Relaxed structures: Fm-3m Ir(110) on P21/m ZrSe3(001)

2 cells of Ir(110) on 1 of ZrSe3(001), with [001] along [010]; the film is strained by +0.0% and −1.9% in the plane and +0.9% along its normal. The learned potential PET-MAD placed the film on the substrate, for up to three pairs of terminations. DFT then relaxed up to 6 Å on each side of the interface, with the rest of the substrate held and the rest of the film rigid, and the same atoms of each slab alone.

The interface (Ir18Se18Zr6), relaxed in r2SCAN+rVV10:
42
Lattice="3.761 0 0 0 5.4177 0 0 0 51.2" pbc="T T F"
Se 0.933 2.155 6.887
Se 0.942 5.232 6.862
Zr 2.818 0.978 8.507
Se 2.821 3.69 9.494
Se 0.939 0.977 10.489
Zr 0.94 3.688 11.476
Se 2.821 2.49 13.08
Se 2.821 4.844 13.137
Se 0.94 1.056 16.317
Se 0.94 3.41 16.374
Zr 2.821 2.211 17.978
Se 2.821 4.924 18.951
Se 0.94 2.209 19.967
Zr 0.94 4.922 20.94
Se 2.821 3.724 22.544
Se 2.821 0.66 22.601
Se 0.94 2.29 25.781
Se 0.94 4.644 25.838
Zr 2.821 3.445 27.442
Se 2.82 0.738 28.463
Se 0.94 3.445 29.422
Zr 0.94 0.739 30.485
Se 2.82 2.176 31.881
Se 2.82 4.718 31.88
Ir 0.939 2.073 33.447
Ir 0.939 4.821 33.446
Ir 2.82 0.739 34.887
Ir 2.82 3.447 34.882
Ir 0.939 2.095 36.205
Ir 0.939 4.8 36.205
Ir 2.82 0.739 37.578
Ir 2.82 3.447 37.584
Ir 0.939 2.093 38.95
Ir 0.939 4.802 38.95
Ir 2.82 0.739 40.273
Ir 2.82 3.447 40.273
Ir 0.941 2.092 41.662
Ir 0.941 4.801 41.662
Ir 2.823 0.738 43.063
Ir 2.823 3.446 43.063
Ir 0.944 2.092 44.284
Ir 0.944 4.801 44.284

The strained slab of Fm-3m Ir(110) alone (Ir18), relaxed in r2SCAN+rVV10:
18
Lattice="3.761 0 0 0 5.4177 0 0 0 24" pbc="T T F"
Ir 0.936 2.094 6.658
Ir 0.936 4.803 6.658
Ir 2.816 0.739 7.884
Ir 2.816 3.448 7.884
Ir 0.935 2.094 9.29
Ir 0.935 4.803 9.29
Ir 2.815 0.74 10.648
Ir 2.815 3.449 10.648
Ir 0.934 2.095 12.009
Ir 0.934 4.803 12.009
Ir 2.815 0.74 13.332
Ir 2.815 3.449 13.332
Ir 0.936 2.093 14.721
Ir 0.936 4.802 14.721
Ir 2.818 0.739 16.122
Ir 2.818 3.448 16.122
Ir 0.939 2.094 17.343
Ir 0.939 4.802 17.343
